Relaxed structures from a DFT study of interstitial H in amorphous Ga-Zn oxide (Ga:Zn = 1:5)

They can include metastable forms and reference structures, such as a clean host or a free molecule. Learned potentials proposed many of the starting structures, and made any amorphous part.

A periodic cell (Ga12HO78Zn60, charge +1), relaxed in r2SCAN:
151
Lattice="12.4306 0 0 0 12.4306 0 0 0 12.4306" pbc="T T T"
O 6.38 6.331 0.113
O 4.714 3.167 0.22
O 10.908 1.291 0.489
Zn 5.016 5.1 0.719
Ga 7.66 7.487 0.724
Zn 5.802 1.628 0.774
O 9.217 6.522 0.777
Zn 3.112 2.359 0.92
O 5.497 10.363 0.859
Zn 0.345 1.59 0.961
Ga 3.897 11.261 1.009
Zn 9.997 2.903 1.118
Zn 0.5 7.15 1.132
H 0.289 11.64 1.143
Zn 9.804 12.194 1.121
O 0.864 9.083 1.193
O 4.151 0.659 1.378
O 10.034 10.184 1.521
O 0.569 12.279 1.822
O 1.598 2.719 2.033
O 3.852 7.898 1.994
O 11.205 4.17 2.155
Zn 10.338 5.985 2.239
Zn 11.644 9.408 2.202
O 7.348 8.467 2.262
O 8.256 12.042 2.259
Zn 0.725 4.392 2.417
Zn 5.366 9.094 2.373
O 4.584 4.952 2.533
O 1.658 6.06 2.498
Zn 2.333 9.084 2.523
O 11.58 7.425 2.636
O 8.904 2.625 2.738
Zn 8.398 10.167 2.747
O 3.229 10.799 2.651
O 6.154 1.873 2.755
Ga 3.512 6.394 2.943
Ga 7.838 1.152 3.109
Zn 4.661 0.621 3.205
Zn 5.497 3.581 3.51
Ga 0.093 12.294 3.62
O 9.073 6 3.75
Zn 11.194 2.996 3.855
Zn 8.541 4.13 3.894
Zn 7.939 7.553 3.878
O 12.037 10.514 3.92
O 11.097 1.018 3.981
Zn 2.058 2.387 3.964
Zn 0.464 6.962 3.981
O 5.356 9.611 4.228
O 1.6 0.586 4.344
O 1.768 8.322 4.318
O 0.609 3.671 4.385
O 3.85 3.02 4.562
O 8.775 9.27 4.62
Zn 3.872 10.766 4.55
O 3.999 6.525 4.748
Zn 10.519 9.77 4.837
O 7.964 0.564 4.898
O 6.875 3.952 4.87
O 4.935 0.108 4.976
O 10.115 3.902 5.255
Zn 9.849 0.941 5.374
Zn 10.194 5.878 5.352
Zn 5.204 8.129 5.352
Zn 3.925 4.715 5.533
O 6.933 7.23 5.533
Zn 0.923 9.65 5.465
O 12.159 6.17 5.642
O 2.489 10.761 5.902
Ga 6.542 0.09 5.981
Zn 4.436 1.849 5.983
Ga 0.667 4.54 5.988
Zn 2.61 7.243 5.998
Zn 6.588 5.463 6.11
Zn 1.72 0.102 6.218
O 11.579 9.467 6.414
Zn 7.739 2.976 6.467
O 2.281 5.244 6.462
Zn 8.288 8.264 6.532
O 12.336 0.09 6.949
O 6.207 1.783 6.869
O 9.357 1.89 6.942
O 9.764 7.026 6.871
O 2.884 1.465 6.993
Zn 10.551 3.42 7.12
Zn 11.698 7.641 7.105
O 4.357 8.237 7.11
O 1.526 8.34 7.175
O 4.933 4.809 7.282
O 6.435 11.348 7.339
O 0.134 3.457 7.406
Zn 3.066 9.685 7.406
Zn 11.252 11.064 7.422
O 7.845 4.71 7.478
Zn 0.034 1.522 8.192
Zn 3.225 4.906 8.228
O 9.599 11.389 8.191
Zn 9.326 5.769 8.32
O 7.582 8.739 8.296
Zn 7.896 10.636 8.428
Zn 5.627 8.154 8.489
Zn 9.488 0.833 8.559
Ga 3.218 1.465 8.75
Zn 6.349 4.943 8.724
Zn 6.265 1.866 8.829
O 10.496 4.343 8.81
Zn 0.064 4.951 8.944
O 11.987 6.966 8.927
Zn 5.235 11.507 8.895
Zn 1.454 7.69 8.956
O 3.49 10.68 8.972
O 1.931 5.804 9.262
O 4.749 0.866 9.454
O 1.535 1.076 9.472
O 3.086 3.235 9.548
O 11.054 1.397 9.618
O 6.348 6.664 9.555
O 7.968 1.304 9.652
O 6.227 3.508 10.009
Zn 7.959 7.793 9.986
O 9.507 6.593 10.21
O 6.784 11.113 10.195
Zn 10.742 3.173 10.374
Ga 1.518 2.702 10.503
O 4.933 8.773 10.52
Ga 3.333 9.711 10.532
O 0.161 3.83 10.595
Ga 11.29 7.241 10.618
O 1.864 8.618 10.611
Zn 4.475 3.778 10.824
Ga 7.788 0 11.005
Zn 11.099 0.132 11.098
Zn 7.704 2.799 11.059
Zn 5.148 6.923 11.115
Zn 1.776 12.326 11.146
Zn 1.953 6.092 11.185
O 11.126 8.924 11.211
O 3.782 5.583 11.547
Zn 6.229 9.861 11.616
O 0.138 11.484 11.576
O 9.37 11.673 11.576
O 9.353 3.573 11.738
Zn 9.152 5.432 11.698
O 7.889 8.735 11.741
Zn 0.48 9.593 11.721
O 0.154 6.474 11.803
O 3.092 11.059 11.795
O 1.813 1.712 12.013
Zn 9.622 9.73 12.042
O 7.34 1.275 12.249

A periodic cell (Ga12HO78Zn60, charge +1), relaxed in HSE06:
151
Lattice="12.4306 0 0 0 12.4306 0 0 0 12.4306" pbc="T T T"
O 6.369 6.337 0.121
O 4.708 3.168 0.225
O 10.907 1.294 0.493
Zn 4.999 5.105 0.721
Ga 7.65 7.485 0.727
Zn 5.804 1.64 0.77
O 9.195 6.508 0.782
Zn 3.113 2.333 0.917
O 5.499 10.357 0.856
Zn 0.35 1.574 0.963
Ga 3.908 11.257 1
Zn 9.996 2.908 1.111
Zn 0.5 7.163 1.127
Zn 9.795 12.19 1.12
O 0.855 9.092 1.192
H 0.287 11.632 1.162
O 4.166 0.649 1.37
O 10.031 10.184 1.521
O 0.543 12.275 1.839
O 1.603 2.712 2.032
O 3.84 7.895 1.996
O 11.205 4.172 2.151
Zn 10.332 5.99 2.236
Zn 11.641 9.412 2.211
O 7.343 8.461 2.26
O 8.256 12.048 2.269
Zn 0.729 4.381 2.411
Zn 5.358 9.089 2.371
O 4.587 4.966 2.538
O 1.655 6.055 2.489
Zn 2.331 9.09 2.519
O 11.579 7.424 2.625
O 3.24 10.801 2.639
O 6.159 1.876 2.749
O 8.897 2.631 2.729
Zn 8.399 10.164 2.745
Ga 3.504 6.397 2.945
Ga 7.841 1.16 3.106
Zn 4.696 0.606 3.192
Zn 5.492 3.582 3.509
Ga 0.079 12.294 3.637
O 9.076 6.005 3.749
Zn 11.198 3.004 3.855
Zn 8.544 4.136 3.889
Zn 7.944 7.561 3.881
O 12.023 10.519 3.931
O 11.096 1.026 3.998
Zn 2.051 2.385 3.965
Zn 0.463 6.96 3.965
O 5.343 9.596 4.228
O 1.756 8.32 4.316
O 1.58 0.591 4.356
O 0.611 3.678 4.382
Zn 3.873 10.761 4.546
O 3.85 3.022 4.564
O 8.781 9.275 4.615
O 3.985 6.522 4.746
O 7.955 0.573 4.893
O 6.878 3.957 4.861
Zn 10.521 9.768 4.867
O 4.947 0.103 4.969
O 10.113 3.901 5.255
Zn 10.195 5.876 5.348
Zn 9.829 0.954 5.37
Zn 5.205 8.117 5.355
Zn 3.911 4.718 5.535
O 6.936 7.226 5.532
Zn 0.927 9.644 5.475
O 12.159 6.169 5.633
O 2.492 10.758 5.899
Ga 6.543 0.099 5.983
Zn 4.435 1.837 5.971
Ga 0.66 4.542 5.982
Zn 2.605 7.244 5.999
Zn 6.593 5.458 6.107
Zn 1.725 0.097 6.224
O 11.582 9.466 6.432
Zn 7.734 2.981 6.466
O 2.269 5.242 6.461
Zn 8.281 8.249 6.54
O 6.206 1.786 6.866
O 9.355 1.895 6.944
O 9.763 7.019 6.868
O 12.355 0.068 6.981
O 2.893 1.463 6.997
Zn 10.551 3.418 7.119
Zn 11.693 7.634 7.105
O 4.364 8.238 7.113
O 1.535 8.345 7.181
O 4.929 4.819 7.277
O 6.448 11.367 7.342
O 0.129 3.458 7.394
Zn 3.074 9.685 7.403
O 7.843 4.713 7.482
Zn 11.277 11.046 7.472
Zn 0.041 1.514 8.199
Zn 3.212 4.896 8.219
O 9.606 11.388 8.197
Zn 9.33 5.768 8.322
O 7.585 8.744 8.301
Zn 7.899 10.64 8.432
Zn 5.628 8.161 8.5
Zn 9.493 0.831 8.557
Ga 3.223 1.475 8.748
Zn 6.343 4.945 8.72
Zn 6.27 1.865 8.829
O 10.504 4.347 8.804
Zn 0.064 4.951 8.941
O 11.984 6.969 8.928
Zn 5.244 11.517 8.899
Zn 1.446 7.692 8.96
O 3.511 10.673 8.968
O 1.928 5.808 9.254
O 4.749 0.874 9.446
O 1.549 1.083 9.474
O 11.057 1.402 9.619
O 3.088 3.235 9.552
O 6.347 6.664 9.556
O 7.971 1.295 9.65
O 6.233 3.509 10.003
Zn 7.957 7.791 9.991
O 9.512 6.596 10.212
O 6.787 11.116 10.203
Zn 10.754 3.181 10.368
Ga 1.524 2.698 10.502
O 4.926 8.768 10.527
Ga 3.336 9.716 10.527
O 0.178 3.83 10.593
Ga 11.293 7.248 10.614
O 1.857 8.65 10.593
Zn 4.485 3.768 10.829
Ga 7.791 0 11.003
Zn 7.713 2.789 11.049
Zn 11.096 0.143 11.11
Zn 5.148 6.917 11.116
Zn 1.781 12.325 11.145
Zn 1.943 6.059 11.174
O 11.123 8.926 11.202
O 3.779 5.574 11.541
Zn 6.229 9.853 11.613
O 0.143 11.495 11.571
O 9.369 11.675 11.578
O 9.355 3.58 11.726
Zn 9.15 5.436 11.697
O 7.889 8.728 11.746
Zn 0.476 9.603 11.715
O 0.153 6.481 11.798
O 3.106 11.064 11.788
O 1.81 1.713 12.009
Zn 9.623 9.73 12.045
O 7.332 1.273 12.236

A periodic cell (Ga12HO78Zn60, charge -1), relaxed in r2SCAN:
151
Lattice="12.4306 0 0 0 12.4306 0 0 0 12.4306" pbc="T T T"
O 6.331 6.38 0.079
O 4.744 3.163 0.201
Zn 5.006 5.104 0.677
Ga 7.633 7.504 0.72
Zn 5.839 1.644 0.762
O 9.181 6.537 0.793
Zn 0.375 1.521 0.889
Zn 3.152 2.353 0.92
O 5.537 10.377 0.88
Ga 3.937 11.273 0.999
Zn 10.094 2.948 1.07
Zn 0.505 7.171 1.087
O 0.86 9.097 1.176
Zn 10.143 11.979 1.341
O 4.208 0.662 1.406
O 9.994 9.951 1.568
O 11.978 0.018 1.778
O 1.618 2.686 1.996
O 3.849 7.906 1.974
O 11.224 4.207 2.219
Zn 10.348 6.009 2.224
O 7.315 8.437 2.282
Zn 11.69 9.426 2.301
Zn 0.735 4.364 2.406
Zn 5.375 9.073 2.364
O 8.477 12.024 2.387
O 4.634 4.971 2.509
O 1.686 6.038 2.47
Zn 2.321 9.081 2.501
O 8.962 2.667 2.644
O 11.629 7.401 2.602
O 3.175 10.817 2.598
O 6.237 1.887 2.721
Zn 8.449 10.104 2.818
Ga 3.52 6.391 2.911
Ga 7.953 1.182 3.079
Zn 4.775 0.651 3.216
Zn 5.552 3.59 3.474
Ga 12.327 12.396 3.58
O 9.111 5.995 3.757
Zn 2.061 2.353 3.931
Zn 11.178 3.028 3.948
Zn 8.606 4.12 3.869
Zn 7.976 7.531 3.884
Zn 0.475 6.948 3.962
O 11.986 10.568 3.962
O 1.527 0.551 4.212
O 11.053 1.143 4.236
O 5.328 9.624 4.207
O 1.742 8.346 4.303
O 0.651 3.673 4.377
O 3.876 3.022 4.503
Zn 3.837 10.775 4.49
O 8.813 9.196 4.649
O 4.001 6.547 4.714
O 6.921 3.959 4.831
O 7.891 0.819 4.913
O 4.947 0.103 4.984
Zn 10.398 10.167 5.072
O 10.094 3.936 5.345
Zn 5.233 8.128 5.328
Zn 10.204 5.892 5.387
Zn 0.854 9.688 5.434
Zn 9.813 0.596 5.549
Zn 3.96 4.731 5.484
O 6.947 7.218 5.542
O 12.182 6.181 5.638
O 2.481 10.754 5.85
Ga 6.558 0.148 5.988
Zn 4.463 1.894 5.956
Ga 0.691 4.554 5.97
Zn 2.609 7.266 5.969
H 9.757 11.451 5.974
Zn 1.697 0.095 6.107
Zn 6.667 5.437 6.106
Zn 7.818 2.909 6.373
O 2.32 5.246 6.418
Zn 8.332 8.284 6.506
O 11.592 9.494 6.499
O 2.891 1.455 6.911
O 6.196 1.828 6.886
O 9.776 7.013 6.916
O 12.426 0.015 7.011
O 9.377 1.85 6.995
Zn 11.71 7.671 7.111
O 4.388 8.271 7.078
Zn 10.556 3.368 7.216
O 4.977 4.816 7.233
O 1.567 8.342 7.181
O 0.159 3.48 7.386
Zn 3.063 9.706 7.372
O 6.609 11.421 7.366
O 7.901 4.662 7.477
Zn 11.282 11.059 7.608
Zn 0.101 1.518 8.145
Zn 3.273 4.918 8.184
Zn 9.394 5.706 8.342
O 7.601 8.786 8.275
Zn 5.651 8.182 8.454
Zn 8.038 10.663 8.486
Zn 9.569 0.848 8.623
Ga 3.29 1.456 8.659
Zn 6.397 4.939 8.696
O 9.771 11.353 8.687
Zn 6.357 1.858 8.838
O 10.577 4.311 8.934
Zn 0.089 4.946 8.9
O 12.022 6.967 8.922
O 3.612 10.689 8.915
Zn 5.362 11.508 8.906
Zn 1.491 7.709 8.987
O 1.981 5.829 9.195
O 4.807 0.863 9.402
O 1.626 1.091 9.415
O 11.165 1.49 9.545
O 3.178 3.225 9.473
O 6.335 6.672 9.521
O 8.029 1.288 9.713
O 6.281 3.512 9.993
Zn 7.95 7.818 9.96
O 9.509 6.648 10.173
O 6.88 11.138 10.261
Ga 1.636 2.653 10.483
O 1.837 8.764 10.549
O 4.945 8.78 10.519
Ga 3.358 9.748 10.485
Zn 10.948 3.148 10.624
O 0.445 3.96 10.633
Ga 11.306 7.263 10.597
Zn 4.53 3.755 10.789
Ga 7.918 0.001 11.1
Zn 11.149 0.221 11.072
Zn 7.761 2.811 11.066
Zn 1.811 5.713 11.13
Zn 5.079 6.907 11.061
Zn 1.835 12.297 11.062
O 11.13 8.925 11.225
O 0.176 11.483 11.237
O 3.746 5.519 11.51
Zn 6.237 9.868 11.62
Zn 9.127 5.513 11.663
O 7.892 8.741 11.732
Zn 0.462 9.672 11.735
O 9.302 3.688 11.752
O 0.129 6.458 11.786
O 3.195 11.103 11.757
O 9.495 11.744 11.791
O 1.937 1.643 11.984
Zn 9.636 9.729 12.065
O 7.391 1.295 12.284
O 11.209 1.915 12.301

A periodic cell (Ga12HO78Zn60, charge -1), relaxed in HSE06:
151
Lattice="12.4306 0 0 0 12.4306 0 0 0 12.4306" pbc="T T T"
O 6.332 6.378 0.087
O 4.739 3.164 0.209
Zn 4.992 5.11 0.683
Ga 7.629 7.502 0.724
Zn 5.844 1.657 0.764
O 9.166 6.527 0.798
Zn 0.373 1.518 0.893
Zn 3.155 2.323 0.918
O 5.537 10.371 0.88
Ga 3.945 11.269 0.994
Zn 10.092 2.967 1.062
Zn 0.506 7.179 1.081
O 0.859 9.102 1.171
Zn 10.134 11.973 1.344
O 4.224 0.651 1.402
O 9.991 9.953 1.568
O 11.967 0.025 1.787
O 1.624 2.682 1.994
O 3.843 7.9 1.977
O 11.224 4.212 2.217
Zn 10.345 6.017 2.225
O 7.311 8.432 2.281
Zn 11.69 9.43 2.296
Zn 0.736 4.356 2.405
Zn 5.368 9.07 2.365
O 8.471 12.03 2.393
O 4.637 4.983 2.517
O 1.686 6.032 2.465
Zn 2.322 9.084 2.493
O 8.963 2.671 2.644
O 11.631 7.403 2.59
O 3.19 10.815 2.592
O 6.248 1.889 2.72
Zn 8.444 10.104 2.815
Ga 3.514 6.392 2.916
Ga 7.962 1.188 3.085
Zn 4.812 0.636 3.205
Zn 5.548 3.589 3.476
Ga 12.321 12.395 3.583
O 9.113 6.002 3.756
Zn 2.053 2.353 3.929
Zn 11.178 3.029 3.95
Zn 8.609 4.128 3.869
Zn 0.476 6.95 3.946
Zn 7.979 7.54 3.887
O 11.986 10.57 3.96
O 1.514 0.554 4.217
O 11.054 1.143 4.237
O 5.319 9.609 4.21
O 1.738 8.344 4.301
O 0.65 3.676 4.376
O 3.878 3.023 4.507
Zn 3.84 10.769 4.491
O 8.817 9.202 4.648
O 3.99 6.543 4.714
O 6.924 3.964 4.826
O 7.89 0.81 4.912
O 4.962 0.097 4.978
Zn 10.406 10.162 5.075
O 10.094 3.94 5.343
Zn 5.232 8.117 5.335
Zn 10.208 5.892 5.38
Zn 0.861 9.686 5.438
Zn 9.81 0.608 5.548
Zn 3.946 4.732 5.49
O 6.949 7.215 5.542
O 12.185 6.181 5.626
Zn 4.461 1.874 5.943
O 2.484 10.756 5.853
Ga 6.562 0.152 5.992
Ga 0.682 4.556 5.964
Zn 2.602 7.266 5.97
H 9.765 11.452 5.987
Zn 1.698 0.094 6.108
Zn 6.669 5.434 6.105
Zn 7.812 2.916 6.379
O 2.307 5.243 6.418
Zn 8.331 8.274 6.509
O 11.596 9.49 6.5
O 2.897 1.454 6.916
O 6.195 1.828 6.882
O 9.776 7.006 6.913
O 0.004 0.012 7.026
O 9.374 1.855 6.996
Zn 11.704 7.668 7.11
O 4.394 8.272 7.083
Zn 10.555 3.369 7.214
O 4.97 4.827 7.232
O 1.574 8.348 7.185
O 0.153 3.484 7.377
Zn 3.07 9.707 7.372
O 6.606 11.433 7.37
O 7.896 4.667 7.482
Zn 11.287 11.054 7.608
Zn 0.104 1.512 8.156
Zn 3.256 4.906 8.178
Zn 9.396 5.708 8.345
O 7.606 8.788 8.278
Zn 5.656 8.184 8.462
Zn 8.031 10.668 8.487
Zn 9.568 0.849 8.622
Ga 3.289 1.467 8.659
Zn 6.387 4.94 8.693
O 9.765 11.356 8.672
Zn 6.354 1.857 8.838
O 10.581 4.315 8.929
Zn 0.087 4.943 8.902
O 12.016 6.97 8.921
O 3.624 10.675 8.921
Zn 5.36 11.516 8.912
Zn 1.481 7.707 8.985
O 1.975 5.83 9.192
O 4.801 0.87 9.393
O 1.634 1.098 9.419
O 11.162 1.493 9.545
O 3.178 3.225 9.482
O 6.338 6.672 9.522
O 8.026 1.281 9.71
O 6.281 3.513 9.988
Zn 7.951 7.818 9.963
O 9.512 6.648 10.178
O 6.879 11.141 10.27
Ga 1.64 2.65 10.487
O 1.84 8.771 10.54
O 4.942 8.775 10.53
Ga 3.362 9.744 10.489
Zn 10.953 3.148 10.624
O 0.455 3.956 10.633
Ga 11.307 7.266 10.594
Zn 4.535 3.749 10.798
Ga 7.92 0.001 11.097
Zn 11.152 0.227 11.077
Zn 7.765 2.802 11.057
Zn 1.81 5.71 11.12
Zn 5.09 6.902 11.068
Zn 1.84 12.295 11.063
O 11.128 8.924 11.219
O 0.18 11.49 11.24
O 3.75 5.515 11.508
Zn 6.239 9.862 11.62
O 9.299 3.692 11.741
Zn 9.12 5.517 11.666
O 7.892 8.735 11.738
Zn 0.461 9.674 11.721
O 0.128 6.461 11.78
O 3.197 11.096 11.758
O 9.493 11.748 11.789
O 1.936 1.641 11.982
Zn 9.638 9.73 12.066
O 7.381 1.293 12.27
O 11.211 1.922 12.306

A periodic cell (Ga12HO78Zn60, charge -1), relaxed in r2SCAN:
151
Lattice="12.4306 0 0 0 12.4306 0 0 0 12.4306" pbc="T T T"
O 6.188 6.564 0.132
O 4.777 3.146 0.277
H 1.574 6.01 0.368
Zn 5.026 5.138 0.694
Zn 0.265 7.05 0.693
Ga 7.624 7.483 0.721
Zn 5.891 1.651 0.844
O 9.042 6.401 0.918
O 5.495 10.328 0.882
Zn 0.386 1.54 0.958
Zn 3.182 2.356 0.992
O 0.781 8.948 0.98
Ga 3.912 11.253 1.011
Zn 10.089 2.972 1.117
Zn 10.135 11.959 1.327
O 4.249 0.628 1.45
O 10.002 9.917 1.501
O 11.868 0.136 1.894
O 3.807 7.772 2.01
O 1.642 2.629 2.072
Zn 11.691 9.288 2.169
O 11.211 4.149 2.3
Zn 10.328 5.954 2.263
O 7.3 8.447 2.29
Zn 2.247 8.929 2.343
Zn 5.321 8.971 2.321
O 8.442 11.991 2.308
O 11.729 7.269 2.481
O 3.025 10.714 2.509
Zn 0.691 4.274 2.558
O 4.832 4.999 2.557
Zn 8.378 10.095 2.726
O 6.315 1.835 2.816
O 9.075 2.566 2.826
Ga 3.598 6.287 3.044
O 1.866 5.662 3.071
Zn 4.814 0.629 3.244
Ga 8.016 1.084 3.19
Zn 5.571 3.546 3.516
Ga 12.244 12.327 3.665
O 9.089 5.999 3.799
Zn 8.595 4.114 3.934
Zn 0.555 6.857 3.895
Zn 7.928 7.518 3.882
O 12 10.444 3.862
Zn 2.036 2.286 3.991
Zn 11.054 2.807 4.072
O 5.265 9.648 4.135
O 1.455 0.482 4.249
O 1.767 8.318 4.247
Zn 3.717 10.735 4.374
O 10.912 0.878 4.51
O 3.85 3.013 4.52
O 0.515 3.438 4.516
O 8.757 9.239 4.636
O 4.106 6.526 4.837
Zn 10.492 9.756 4.822
O 6.902 3.973 4.888
O 4.839 0.1 5.006
O 7.894 0.444 4.955
Zn 5.227 8.213 5.331
Zn 0.903 9.65 5.348
O 10.081 3.935 5.384
Zn 10.215 5.878 5.387
Zn 3.886 4.689 5.547
O 12.186 6.148 5.6
O 6.925 7.266 5.556
O 2.457 10.747 5.828
Zn 9.646 0.503 5.867
Ga 6.438 0.088 6
Zn 4.435 1.909 5.988
Ga 0.656 4.506 5.987
Zn 2.622 7.252 5.953
Zn 1.735 0.097 6.14
Zn 6.526 5.497 6.112
O 11.585 9.476 6.39
Zn 7.727 3.033 6.481
O 2.265 5.232 6.489
Zn 8.315 8.24 6.556
O 6.182 1.801 6.877
O 9.798 7.033 6.89
O 2.871 1.483 6.961
Zn 11.781 7.627 7.007
O 0.088 0.037 7.131
O 9.257 1.997 7.058
O 4.364 8.347 7.068
O 1.548 8.322 7.151
Zn 10.532 3.437 7.26
O 4.915 4.798 7.29
Zn 3.029 9.739 7.373
Zn 11.356 11.066 7.402
O 6.377 11.373 7.378
O 0.129 3.515 7.481
O 7.812 4.774 7.485
O 9.534 11.649 7.614
Zn 0.11 1.596 8.194
Zn 3.207 4.928 8.267
Zn 9.317 5.728 8.333
O 7.597 8.865 8.278
Zn 7.953 10.751 8.308
Zn 5.619 8.28 8.44
Zn 9.555 0.943 8.648
Ga 3.264 1.487 8.712
Zn 6.331 4.985 8.743
Zn 6.357 1.854 8.841
O 12.007 7.011 8.836
O 3.497 10.754 8.924
O 10.53 4.353 8.989
Zn 0.031 5.009 9.021
Zn 1.47 7.713 8.975
Zn 5.273 11.525 8.992
O 1.959 5.868 9.354
O 4.79 0.907 9.456
O 1.603 1.141 9.484
O 3.178 3.248 9.528
O 6.248 6.745 9.472
O 11.132 1.479 9.573
O 8.023 1.285 9.725
O 6.337 3.502 9.981
Zn 7.82 7.861 9.984
O 9.332 6.71 10.055
O 6.893 11.161 10.248
Ga 11.033 7.489 10.316
O 1.78 8.788 10.529
O 4.907 8.853 10.483
Ga 3.298 9.781 10.483
Ga 1.642 2.705 10.558
Zn 10.949 3.18 10.675
O 0.433 3.996 10.709
Zn 4.61 3.668 10.83
O 11.024 9.219 10.815
Zn 5.053 6.971 11.04
Ga 7.877 0.043 11.13
Zn 7.834 2.904 11.08
Zn 1.846 12.351 11.113
Zn 11.166 0.307 11.17
Zn 1.976 5.689 11.265
O 3.928 5.443 11.438
O 0.181 11.581 11.423
Zn 0.371 9.713 11.614
Zn 6.227 9.881 11.619
Zn 9.7 5.627 11.739
O 11.532 6.418 11.719
O 9.484 11.778 11.742
O 9.352 3.756 11.812
O 7.889 8.767 11.759
O 3.199 11.135 11.751
O 1.962 1.685 12.044
Zn 9.617 9.765 11.996
O 7.414 1.371 12.292
O 11.238 1.947 12.343

A periodic cell (Ga12HO78Zn60, charge -1), relaxed in HSE06:
151
Lattice="12.4306 0 0 0 12.4306 0 0 0 12.4306" pbc="T T T"
O 6.197 6.554 0.141
O 4.769 3.145 0.281
H 1.569 6.012 0.373
Zn 5.021 5.139 0.702
Zn 0.252 7.064 0.692
Ga 7.627 7.481 0.722
Zn 5.894 1.665 0.844
O 9.036 6.394 0.912
O 5.495 10.327 0.882
Zn 0.383 1.527 0.962
Zn 3.181 2.323 0.987
O 0.776 8.956 0.979
Ga 3.919 11.25 1.007
Zn 10.093 2.988 1.108
Zn 10.125 11.955 1.332
O 4.263 0.618 1.449
O 9.999 9.921 1.498
O 11.864 0.126 1.901
O 3.805 7.77 2.014
O 1.644 2.62 2.07
Zn 11.692 9.303 2.169
O 11.212 4.157 2.293
Zn 10.326 5.964 2.259
O 7.301 8.442 2.286
Zn 2.25 8.932 2.337
Zn 5.32 8.973 2.323
O 8.439 11.996 2.321
Zn 0.698 4.264 2.548
O 11.72 7.282 2.48
O 3.039 10.713 2.505
O 4.816 4.999 2.561
Zn 8.382 10.093 2.728
O 6.326 1.844 2.811
O 9.075 2.571 2.822
O 1.856 5.672 3.048
Ga 3.587 6.289 3.043
Zn 4.854 0.62 3.235
Ga 8.024 1.093 3.192
Zn 5.566 3.551 3.523
Ga 12.239 12.324 3.668
O 9.093 6.006 3.795
Zn 8.601 4.122 3.931
Zn 0.55 6.858 3.883
Zn 7.933 7.525 3.883
O 11.993 10.446 3.87
Zn 2.028 2.286 3.99
Zn 11.057 2.813 4.072
O 5.258 9.633 4.14
O 1.758 8.318 4.248
O 1.442 0.485 4.257
Zn 3.719 10.724 4.377
O 10.915 0.881 4.51
O 3.852 3.012 4.528
O 0.517 3.448 4.512
O 8.765 9.244 4.629
O 4.093 6.521 4.832
Zn 10.5 9.749 4.846
O 6.908 3.978 4.881
O 4.859 0.094 4.998
O 7.893 0.457 4.955
Zn 5.224 8.199 5.337
O 10.082 3.938 5.382
Zn 10.218 5.878 5.38
Zn 0.907 9.649 5.355
Zn 3.874 4.692 5.553
O 12.187 6.15 5.595
O 6.927 7.263 5.553
O 2.46 10.747 5.831
Zn 9.644 0.519 5.865
Ga 6.445 0.097 6.004
Zn 4.432 1.887 5.978
Ga 0.648 4.508 5.983
Zn 2.61 7.249 5.95
Zn 1.729 0.093 6.144
Zn 6.533 5.493 6.11
O 11.591 9.478 6.405
Zn 7.722 3.038 6.481
O 2.254 5.229 6.488
Zn 8.309 8.23 6.559
O 6.181 1.803 6.877
O 9.797 7.031 6.882
O 2.877 1.475 6.965
Zn 11.778 7.623 7.009
O 0.087 0.028 7.141
O 9.257 2.004 7.057
O 4.369 8.346 7.072
O 1.554 8.325 7.158
Zn 10.534 3.438 7.258
O 4.909 4.808 7.289
Zn 3.035 9.737 7.371
Zn 11.362 11.057 7.438
O 6.385 11.392 7.383
O 0.125 3.511 7.47
O 7.808 4.776 7.487
O 9.54 11.646 7.619
Zn 0.112 1.586 8.2
Zn 3.192 4.92 8.263
Zn 9.32 5.732 8.332
O 7.597 8.869 8.276
Zn 7.95 10.755 8.309
Zn 5.616 8.28 8.45
Zn 9.548 0.947 8.64
Ga 3.263 1.497 8.711
Zn 6.325 4.985 8.738
Zn 6.352 1.855 8.847
O 12.002 7.017 8.839
O 3.513 10.735 8.931
O 10.533 4.36 8.978
Zn 0.028 5.007 9.027
Zn 1.462 7.708 8.977
Zn 5.274 11.533 8.995
O 4.783 0.912 9.448
O 1.954 5.866 9.355
O 1.611 1.146 9.484
O 3.175 3.247 9.536
O 6.25 6.744 9.473
O 11.125 1.477 9.568
O 8.021 1.28 9.723
O 6.335 3.507 9.979
Zn 7.82 7.861 9.981
O 9.333 6.717 10.05
Ga 11.029 7.49 10.316
O 6.892 11.167 10.259
O 1.786 8.79 10.524
O 4.907 8.847 10.495
Ga 3.304 9.775 10.488
Ga 1.643 2.699 10.559
Zn 10.955 3.172 10.672
O 0.434 3.981 10.703
Zn 4.612 3.667 10.837
O 11.019 9.215 10.814
Zn 5.073 6.963 11.05
Ga 7.878 0.047 11.128
Zn 7.835 2.899 11.074
Zn 1.85 12.346 11.11
Zn 11.166 0.31 11.171
Zn 1.989 5.696 11.265
O 3.933 5.442 11.441
O 0.183 11.581 11.4
Zn 0.373 9.716 11.603
Zn 6.229 9.877 11.621
Zn 9.696 5.631 11.732
O 11.527 6.425 11.715
O 9.48 11.783 11.739
O 9.358 3.757 11.796
O 7.888 8.761 11.76
O 3.2 11.128 11.753
O 1.958 1.679 12.04
Zn 9.615 9.77 11.994
O 7.404 1.371 12.279
O 11.236 1.941 12.351
